Relaxed structures: I41/amd HfSiO4(110) on Pnma Ca2Si(100)

3 cells of HfSiO4(110) on 2 of Ca2Si(100), with [1-10] along [010]; the film is strained by +3.7% and +0.6% in the plane and −2.7% along its normal. The learned potential PET-MAD placed the film on the substrate, for up to three pairs of terminations. DFT then relaxed up to 6 Å on each side of the interface, with the rest of the substrate held and the rest of the film rigid, and the same atoms of each slab alone.

The interface (48 Ca, 24 Hf, 96 O and 48 Si atoms), relaxed in r2SCAN+rVV10:
216
Lattice="-9.618 0 0 -4.809 -8.9982 0 0 0 56" pbc="T T F"
Ca -8.418 -1.705 7.44
Ca -3.609 -1.705 7.44
Ca -8.423 -5.351 7.913
Ca -3.614 -5.351 7.913
Si -10.822 -3.446 8.556
Si -6.013 -3.446 8.556
Si -13.226 -8.049 8.971
Si -8.417 -8.049 8.971
Ca -6.011 -0.528 9.609
Ca -1.202 -0.528 9.609
Ca -10.818 -6.102 10.495
Ca -6.009 -6.102 10.495
Ca -8.412 -2.884 10.857
Ca -3.603 -2.884 10.857
Ca -13.225 -8.321 11.935
Ca -8.416 -8.321 11.935
Si -8.416 -5.436 12.642
Si -3.607 -5.436 12.642
Si -6.011 -0.936 12.595
Si -1.202 -0.936 12.595
Ca -10.82 -3.823 13.344
Ca -6.011 -3.823 13.344
Ca -10.82 -7.391 14.37
Ca -6.011 -7.391 14.37
Ca -8.416 -1.607 14.661
Ca -3.607 -1.607 14.661
Ca -8.416 -5.175 15.688
Ca -3.607 -5.175 15.688
Si -13.225 -8.062 16.437
Si -8.416 -8.062 16.437
Si -10.82 -3.563 16.39
Si -6.011 -3.563 16.39
Ca -6.011 -0.676 17.139
Ca -1.202 -0.676 17.139
Ca -10.82 -6.106 18.165
Ca -6.011 -6.106 18.165
Ca -8.416 -2.892 18.456
Ca -3.607 -2.892 18.456
Ca -13.225 -8.322 19.483
Ca -8.416 -8.322 19.483
Si -8.416 -5.436 20.232
Si -3.607 -5.436 20.232
Si -6.011 -0.936 20.185
Si -1.202 -0.936 20.185
Ca -10.82 -3.823 20.934
Ca -6.011 -3.823 20.934
Ca -10.82 -7.391 21.96
Ca -6.011 -7.391 21.96
Ca -8.416 -1.607 22.251
Ca -3.607 -1.607 22.251
Ca -8.416 -5.175 23.277
Ca -3.607 -5.175 23.277
Si -8.437 -8.066 23.964
Si -10.82 -3.563 23.979
Si -6.011 -3.563 23.979
Si -13.185 -8.003 24.086
Ca -1.189 -0.672 24.569
Ca -6.008 -0.693 24.751
Ca -10.714 -6.194 25.642
Ca -6.066 -6.029 25.892
Ca -8.351 -2.903 26.139
Ca -3.697 -2.912 26.231
Ca -8.367 -8.442 27.039
Ca -13.237 -8.416 27.142
Si -1.152 -1.183 27.354
Si -8.476 -5.529 27.657
Si -5.989 -0.916 27.777
Si -3.685 -5.461 28.61
Ca -10.774 -3.738 28.583
Ca -6.061 -3.636 29.128
Ca -10.757 -7.075 29.284
Ca -6.063 -8.597 29.624
O -7.723 -3.776 30.788
O -4.497 -3.138 30.82
O -2.873 -0.703 30.838
O -9.088 -0.25 30.833
O -9.343 -6.225 30.951
O -12.169 -6.973 31.056
Hf -3.59 -5.044 31.536
Si -8.464 -5.017 31.587
Si -3.641 -1.978 31.552
Si -13.147 -8.06 31.69
Hf -8.388 -2.025 31.813
Hf -8.481 -7.993 31.862
O -2.627 -3.052 32.341
O -4.58 -6.979 32.382
O -7.478 -6.058 32.442
O -9.355 -3.927 32.484
O -4.541 -0.946 32.516
O -7.527 -0.157 32.619
O -5.124 -4.631 33.032
O -6.88 -8.404 33.096
O -11.719 -5.386 33.085
O -6.87 -2.456 33.104
O -9.958 -1.601 33.084
O -9.993 -7.632 33.169
Si -10.877 -6.49 33.94
Hf -5.987 -6.501 33.901
Si -5.97 -3.554 33.91
Hf -10.866 -3.517 33.899
Si -1.207 -0.512 33.936
Hf -6.002 -0.542 33.98
O -5.121 -8.443 34.765
O -11.743 -7.571 34.79
O -9.965 -5.433 34.775
O -6.863 -4.611 34.766
O -5.115 -2.468 34.769
O -2.103 -1.59 34.753
O -7.555 -6.938 35.334
O -4.479 -6.098 35.34
O -2.748 -3.928 35.347
O -9.287 -3.097 35.333
O -7.533 -0.939 35.372
O -4.484 -0.116 35.372
Hf -13.228 -8.021 36.193
Si -8.418 -8.02 36.197
Hf -8.419 -5.022 36.193
Si -3.609 -5.02 36.197
Si -8.418 -2.021 36.197
Hf -3.61 -2.022 36.193
O -9.31 -6.953 37.041
O -12.335 -6.089 37.038
O -4.501 -3.954 37.041
O -7.526 -3.089 37.038
O -9.31 -0.954 37.041
O -2.717 -0.09 37.038
O -11.716 -8.452 37.605
O -5.122 -7.588 37.608
O -6.907 -5.453 37.605
O -9.931 -4.588 37.608
O -2.098 -2.454 37.605
O -5.122 -1.589 37.608
Si -6.015 -6.52 38.449
Si -10.824 -3.52 38.449
Si -6.015 -0.521 38.449
Hf -10.823 -6.518 38.452
Hf -6.014 -3.519 38.452
Hf -1.205 -0.519 38.452
O -9.953 -8.447 39.302
O -6.887 -7.593 39.3
O -5.144 -5.447 39.302
O -11.696 -4.594 39.3
O -9.953 -2.448 39.302
O -6.887 -1.595 39.3
O -12.357 -6.948 39.852
O -9.29 -6.093 39.855
O -7.548 -3.948 39.852
O -4.481 -3.094 39.855
O -2.739 -0.949 39.852
O -9.29 -0.095 39.855
Si -13.227 -8.02 40.706
Hf -8.419 -8.021 40.703
Si -8.418 -5.02 40.706
Hf -3.61 -5.022 40.703
Hf -8.419 -2.022 40.703
Si -3.609 -2.021 40.706
O -7.526 -6.089 41.547
O -2.717 -3.089 41.547
O -7.526 -0.09 41.547
O -4.501 -6.953 41.551
O -9.31 -3.954 41.551
O -4.501 -0.954 41.551
O -6.907 -8.452 42.115
O -9.931 -7.588 42.118
O -11.716 -5.453 42.115
O -5.122 -4.588 42.118
O -6.907 -2.454 42.115
O -9.931 -1.589 42.118
Si -10.824 -6.52 42.959
Hf -6.014 -6.518 42.962
Hf -10.823 -3.519 42.962
Si -6.015 -3.52 42.959
Hf -6.014 -0.519 42.962
Si -1.206 -0.521 42.959
O -5.157 -8.434 43.814
O -11.684 -7.605 43.813
O -9.966 -5.434 43.814
O -6.875 -4.606 43.813
O -5.157 -2.435 43.814
O -2.066 -1.607 43.813
O -7.556 -6.94 44.364
O -4.473 -6.098 44.364
O -2.747 -3.941 44.364
O -9.282 -3.099 44.364
O -7.556 -0.942 44.364
O -4.473 -0.1 44.364
Hf -13.229 -8.02 45.238
Si -8.419 -8.019 45.207
Hf -8.42 -5.021 45.238
Si -3.61 -5.02 45.207
Si -8.419 -2.02 45.207
Hf -3.611 -2.022 45.238
O -9.316 -6.94 46.048
O -12.332 -6.099 46.05
O -4.507 -3.94 46.048
O -7.523 -3.099 46.05
O -9.316 -0.941 46.048
O -2.714 -0.1 46.05
O -11.823 -8.541 46.697
O -5.021 -7.498 46.692
O -7.014 -5.542 46.697
O -9.831 -4.499 46.692
O -2.205 -2.542 46.697
O -5.021 -1.5 46.692
Hf -10.824 -6.52 47.371
Hf -6.015 -3.521 47.371
Hf -1.206 -0.521 47.371
Si -6.015 -6.52 47.639
Si -10.824 -3.52 47.639
Si -6.015 -0.521 47.639
O -10.237 -8.196 48.42
O -6.597 -7.844 48.423
O -5.428 -5.197 48.42
O -11.406 -4.844 48.423
O -10.237 -2.197 48.42
O -6.597 -1.845 48.423

The strained slab of I41/amd HfSiO4(110) alone (24 Hf, 96 O and 24 Si atoms), relaxed in r2SCAN+rVV10:
144
Lattice="-9.618 0 0 -4.809 -8.9982 0 0 0 30.72" pbc="T T F"
O -12.581 -6.718 6.532
O -8.978 -6.357 6.532
O -7.772 -3.719 6.532
O -4.169 -3.357 6.532
O -2.963 -0.719 6.532
O -8.978 -0.358 6.531
Si -13.184 -8.037 7.306
Si -8.375 -5.038 7.306
Si -3.566 -2.038 7.306
Hf -8.375 -8.037 7.562
Hf -3.566 -5.038 7.562
Hf -8.375 -2.038 7.562
O -4.563 -7.053 8.243
O -7.379 -6.022 8.244
O -9.372 -4.054 8.243
O -2.57 -3.022 8.244
O -4.563 -1.054 8.244
O -7.379 -0.023 8.244
O -6.865 -8.454 8.894
O -9.886 -7.621 8.893
O -11.675 -5.454 8.894
O -5.077 -4.621 8.893
O -6.866 -2.455 8.894
O -9.886 -1.622 8.893
Si -10.78 -6.538 9.732
Hf -5.971 -6.537 9.707
Hf -10.78 -3.538 9.707
Si -5.971 -3.538 9.732
Hf -5.971 -0.538 9.707
Si -1.162 -0.539 9.732
O -5.102 -8.461 10.573
O -11.65 -7.614 10.573
O -9.911 -5.462 10.573
O -6.841 -4.614 10.573
O -5.102 -2.462 10.573
O -2.033 -1.615 10.573
O -7.514 -6.951 11.123
O -4.429 -6.123 11.124
O -2.705 -3.952 11.123
O -9.238 -3.123 11.124
O -7.514 -0.953 11.123
O -4.429 -0.124 11.124
Hf -13.185 -8.038 11.975
Si -8.375 -8.037 11.979
Hf -8.376 -5.039 11.975
Si -3.566 -5.037 11.979
Si -8.375 -2.038 11.979
Hf -3.567 -2.039 11.975
O -9.266 -6.97 12.823
O -12.292 -6.105 12.82
O -4.457 -3.971 12.823
O -7.483 -3.106 12.82
O -9.266 -0.971 12.823
O -2.674 -0.107 12.82
O -11.672 -8.469 13.388
O -5.079 -7.605 13.39
O -6.863 -5.47 13.388
O -9.888 -4.605 13.39
O -2.054 -2.47 13.388
O -5.079 -1.606 13.39
Hf -10.779 -6.535 14.235
Si -5.972 -6.537 14.232
Si -10.781 -3.537 14.232
Hf -5.97 -3.536 14.235
Si -5.972 -0.538 14.232
Hf -1.161 -0.536 14.235
O -9.91 -8.464 15.085
O -6.843 -7.61 15.083
O -5.101 -5.464 15.085
O -11.652 -4.611 15.083
O -9.91 -2.465 15.085
O -6.843 -1.611 15.083
O -12.314 -6.965 15.635
O -9.247 -6.11 15.637
O -7.505 -3.965 15.635
O -4.438 -3.111 15.637
O -2.696 -0.966 15.635
O -9.247 -0.111 15.637
Si -13.184 -8.037 16.489
Hf -8.376 -8.038 16.485
Si -8.375 -5.037 16.489
Hf -3.567 -5.039 16.485
Hf -8.376 -2.039 16.485
Si -3.566 -2.038 16.489
O -4.457 -6.97 17.333
O -7.483 -6.105 17.33
O -9.266 -3.971 17.333
O -2.674 -3.106 17.33
O -4.457 -0.971 17.333
O -7.483 -0.107 17.33
O -6.863 -8.469 17.898
O -9.888 -7.605 17.9
O -11.672 -5.47 17.898
O -5.079 -4.605 17.9
O -6.863 -2.47 17.898
O -9.888 -1.606 17.9
Si -10.781 -6.537 18.741
Hf -5.97 -6.535 18.745
Hf -10.779 -3.536 18.745
Si -5.972 -3.537 18.741
Hf -5.97 -0.536 18.745
Si -1.163 -0.538 18.741
O -5.113 -8.45 19.597
O -11.64 -7.622 19.596
O -9.922 -5.451 19.597
O -6.831 -4.623 19.596
O -5.113 -2.452 19.597
O -2.022 -1.623 19.596
O -7.512 -6.957 20.146
O -4.429 -6.115 20.147
O -2.703 -3.958 20.146
O -9.238 -3.116 20.147
O -7.512 -0.959 20.146
O -4.429 -0.117 20.147
Hf -13.185 -8.037 21.02
Si -8.375 -8.036 20.99
Hf -8.377 -5.038 21.02
Si -3.566 -5.036 20.99
Si -8.375 -2.037 20.99
Hf -3.567 -2.038 21.02
O -9.272 -6.957 21.83
O -12.289 -6.116 21.832
O -4.463 -3.957 21.83
O -7.48 -3.116 21.832
O -9.272 -0.958 21.83
O -2.671 -0.117 21.832
O -11.78 -8.558 22.479
O -4.978 -7.515 22.475
O -6.971 -5.559 22.479
O -9.787 -4.516 22.475
O -2.162 -2.559 22.479
O -4.978 -1.517 22.475
Hf -10.78 -6.537 23.154
Hf -5.971 -3.538 23.154
Hf -1.162 -0.538 23.154
Si -5.972 -6.537 23.422
Si -10.781 -3.537 23.422
Si -5.972 -0.538 23.422
O -10.193 -8.213 24.203
O -6.554 -7.861 24.206
O -5.384 -5.213 24.203
O -11.363 -4.861 24.206
O -10.193 -2.214 24.203
O -6.554 -1.862 24.206
